Relaxed structures: Fm-3m KI(100) on R32 Ga7Te10(01-12)

6 cells of KI(100) on 1 of Ga7Te10(01-12), with [011] along [01-1-1]; the film is strained by +3.1% and −3.3% in the plane and +0.2% along its normal. The learned potential PET-MAD placed the film on the substrate, for up to three pairs of terminations. DFT then relaxed up to 6 Å on each side of the interface, with the rest of the substrate held and the rest of the film rigid, and the same atoms of each slab alone.

The interface (56 Ga, 36 I, 36 K and 80 Te atoms), relaxed in r2SCAN+rVV10:
208
Lattice="10.2237 0 0 0 14.3833 0 0 0 64" pbc="T T F"
Te 0.302 5.993 7.489
Te 7.864 12.611 8.319
Ga 4.647 3.674 8.383
Ga 9.065 10.288 8.599
Te 8.714 2.454 8.73
Te 7.324 8.446 8.711
Te 1.292 10.125 8.986
Te 4.728 0.679 9.091
Ga 9.472 0.109 9.174
Ga 1.19 7.513 9.242
Te 3.774 7.214 9.829
Te 2.015 3.575 9.96
Ga 6.684 1.876 10.307
Te 4.523 11.44 10.46
Te 1.132 13.74 10.767
Ga 2.994 1.349 10.95
Ga 6.935 12.198 10.862
Te 6.25 4.316 11.133
Ga 8.119 8.37 11.173
Ga 3.726 4.992 11.302
Te 10.017 6.6 11.435
Ga 4.259 9.128 11.588
Te 8.829 10.8 12.114
Te 7.218 0.077 12.238
Ga 9.834 0.29 12.778
Te 9.843 2.925 12.829
Te 6.194 7.913 12.945
Te 2.182 9.566 13.223
Te 3.702 1.228 13.454
Ga 1.039 7.192 13.691
Te 3.054 5.436 13.849
Ga 1.985 3.023 14.082
Ga 7.157 10.139 14.073
Te 5.43 11.927 14.695
Te 0.318 13.109 14.695
Ga 8.876 3.023 15.307
Ga 3.703 10.139 15.316
Te 7.806 5.436 15.54
Ga 9.821 7.192 15.698
Te 7.158 1.228 15.935
Te 8.678 9.566 16.166
Te 4.666 7.913 16.444
Ga 1.062 0.242 16.647
Te 1.009 2.889 16.564
Te 3.673 0 17.141
Te 2.024 10.773 17.293
Te 4.481 4.233 17.684
Ga 6.587 9.157 17.777
Te 0.924 6.572 17.939
Ga 6.927 4.984 18.022
Ga 2.798 8.413 18.285
Ga 7.956 1.222 18.37
Ga 3.827 12.176 18.633
Te 9.83 13.764 18.715
Ga 4.167 1.965 18.877
Te 6.273 11.425 18.971
Te 8.73 3.581 19.363
Te 7.081 7.192 19.514
Ga 9.692 7.434 20.008
Te 9.745 10.081 20.091
Te 6.088 0.721 20.211
Te 2.076 2.375 20.489
Te 3.596 8.42 20.72
Ga 0.933 0 20.957
Te 2.948 12.628 21.115
Ga 7.051 2.947 21.338
Ga 1.878 10.214 21.348
Te 5.324 4.735 21.96
Te 0.212 5.918 21.96
Ga 3.597 2.947 22.582
Ga 8.77 10.214 22.573
Te 7.7 12.628 22.806
Ga 9.715 0 22.964
Te 7.052 8.42 23.201
Te 8.572 2.375 23.432
Te 4.56 0.721 23.71
Te 0.903 10.081 23.829
Ga 0.956 7.434 23.913
Te 3.567 7.192 24.407
Te 1.918 3.581 24.558
Te 4.375 11.425 24.95
Ga 6.481 1.965 25.043
Te 0.818 13.764 25.205
Ga 6.821 12.176 25.288
Ga 2.692 1.222 25.55
Ga 7.85 8.413 25.636
Ga 3.721 4.984 25.899
Te 9.724 6.572 25.981
Ga 4.061 9.157 26.143
Te 6.167 4.233 26.237
Te 8.624 10.773 26.628
Te 6.975 0 26.779
Ga 9.586 0.242 27.274
Te 9.639 2.889 27.357
Te 5.982 7.913 27.477
Te 1.97 9.566 27.755
Te 3.49 1.228 27.985
Ga 0.827 7.192 28.223
Te 2.842 5.436 28.381
Ga 1.772 3.023 28.614
Ga 6.945 10.139 28.604
Te 5.218 11.927 29.226
Te 0.106 13.109 29.226
Ga 8.664 3.023 29.838
Ga 3.491 10.139 29.848
Te 7.594 5.436 30.072
Ga 9.609 7.192 30.23
Te 6.946 1.228 30.467
Te 8.466 9.566 30.698
Te 4.409 7.888 30.932
Te 0.78 2.918 31.121
Ga 0.775 0.268 31.153
Te 3.371 0.042 31.756
Te 1.811 10.766 31.86
Te 4.334 4.142 31.992
Ga 6.276 9.196 32.261
Ga 6.698 5.083 32.543
Te 0.666 6.625 32.559
Ga 2.606 8.401 32.802
Ga 7.708 1.291 32.925
Ga 3.644 12.164 33.144
Te 9.515 13.713 33.217
Ga 3.865 2.059 33.465
Ga 9.165 8.411 33.484
Te 6.08 11.46 33.499
Te 8.493 3.647 33.964
Te 6.821 7.275 34.056
Ga 1.221 0.205 34.726
Te 5.851 0.786 34.776
Te 2.106 2.505 35.345
Te 3.347 8.386 35.266
Ga 6.308 3.296 35.392
Te 9.38 10.055 35.514
Te 2.756 12.635 35.618
Ga 1.665 10.197 35.918
Te 4.599 4.904 36.04
I 1.911 10.1 38.697
I 7.016 0.616 38.829
K 4.594 7.439 38.766
K 9.445 7.715 38.757
K 4.305 2.917 38.938
I 6.866 10.076 38.941
K 9.373 12.466 38.901
K 4.533 12.593 38.886
I 1.787 0.346 39.021
K 9.672 2.882 38.998
I 1.783 5.392 38.982
I 7.203 5.192 39.137
K 6.984 0.517 42.387
I 4.413 2.893 42.442
K 1.847 5.303 42.428
I 4.407 7.686 42.367
I 9.56 7.743 42.388
K 1.885 10.083 42.449
K 6.961 10.059 42.417
I 4.423 12.478 42.397
I 9.53 12.452 42.399
K 1.866 0.483 42.468
I 9.556 2.868 42.484
K 7.009 5.298 42.493
I 1.869 0.494 45.931
I 6.981 0.494 45.931
K 4.425 2.891 45.931
K 9.537 2.891 45.931
I 1.869 5.288 45.931
I 6.981 5.288 45.931
K 4.425 7.686 45.931
K 9.537 7.686 45.931
I 1.869 10.083 45.931
I 6.981 10.083 45.931
K 4.425 12.48 45.931
K 9.537 12.48 45.931
K 1.869 0.494 49.446
K 6.981 0.494 49.446
I 4.425 2.891 49.446
I 9.537 2.891 49.446
K 1.869 5.288 49.446
K 6.981 5.288 49.446
I 4.425 7.686 49.446
I 9.537 7.686 49.446
K 1.869 10.083 49.446
K 6.981 10.083 49.446
I 4.425 12.48 49.446
I 9.537 12.48 49.446
I 1.876 0.503 52.934
I 6.988 0.503 52.934
I 1.876 5.297 52.934
I 6.988 5.297 52.934
I 1.876 10.091 52.934
I 6.988 10.091 52.934
K 4.434 2.899 52.96
K 9.546 2.899 52.96
K 4.434 7.694 52.96
K 9.546 7.694 52.96
K 4.434 12.488 52.96
K 9.546 12.488 52.96
K 1.875 0.5 56.406
K 6.986 0.5 56.406
K 1.875 5.295 56.406
K 6.986 5.295 56.406
K 1.875 10.089 56.406
K 6.986 10.089 56.406
I 4.429 2.899 56.468
I 9.541 2.899 56.468
I 4.429 7.694 56.468
I 9.541 7.694 56.468
I 4.429 12.488 56.468
I 9.541 12.488 56.468

The strained slab of Fm-3m KI(100) alone (36 I and 36 K atoms), relaxed in r2SCAN+rVV10:
72
Lattice="10.2237 0 0 0 14.3833 0 0 0 30.72" pbc="T T F"
I 1.87 0.488 6.581
I 6.981 0.488 6.581
K 4.427 2.883 6.643
K 9.539 2.883 6.643
I 1.87 5.282 6.581
I 6.981 5.282 6.581
K 4.427 7.677 6.643
K 9.539 7.677 6.643
I 1.87 10.077 6.581
I 6.981 10.077 6.581
K 4.427 12.472 6.643
K 9.539 12.472 6.643
K 1.869 0.483 10.089
K 6.981 0.483 10.089
I 4.424 2.882 10.115
I 9.536 2.882 10.115
K 1.869 5.277 10.089
K 6.981 5.277 10.089
I 4.424 7.676 10.115
I 9.536 7.676 10.115
K 1.869 10.072 10.089
K 6.981 10.072 10.089
I 4.424 12.47 10.115
I 9.536 12.47 10.115
I 1.866 0.479 13.602
I 6.978 0.479 13.602
K 4.422 2.876 13.602
K 9.534 2.876 13.602
I 1.866 5.273 13.602
I 6.978 5.273 13.602
K 4.422 7.67 13.602
K 9.534 7.67 13.602
I 1.866 10.067 13.602
I 6.978 10.067 13.602
K 4.422 12.464 13.602
K 9.534 12.464 13.602
K 1.866 0.479 17.117
K 6.978 0.479 17.117
I 4.422 2.876 17.117
I 9.534 2.876 17.117
K 1.866 5.273 17.117
K 6.978 5.273 17.117
I 4.422 7.67 17.117
I 9.534 7.67 17.117
K 1.866 10.067 17.117
K 6.978 10.067 17.117
I 4.422 12.464 17.117
I 9.534 12.464 17.117
I 1.872 0.487 20.605
I 6.984 0.487 20.605
K 4.431 2.884 20.63
K 9.543 2.884 20.63
I 1.872 5.282 20.605
I 6.984 5.282 20.605
K 4.431 7.678 20.63
K 9.543 7.678 20.63
I 1.872 10.076 20.605
I 6.984 10.076 20.605
K 4.431 12.473 20.63
K 9.543 12.473 20.63
K 1.871 0.485 24.077
K 6.983 0.485 24.077
I 4.426 2.884 24.139
I 9.537 2.884 24.139
K 1.871 5.279 24.077
K 6.983 5.279 24.077
I 4.426 7.678 24.139
I 9.537 7.678 24.139
K 1.871 10.074 24.077
K 6.983 10.074 24.077
I 4.426 12.473 24.139
I 9.537 12.473 24.139
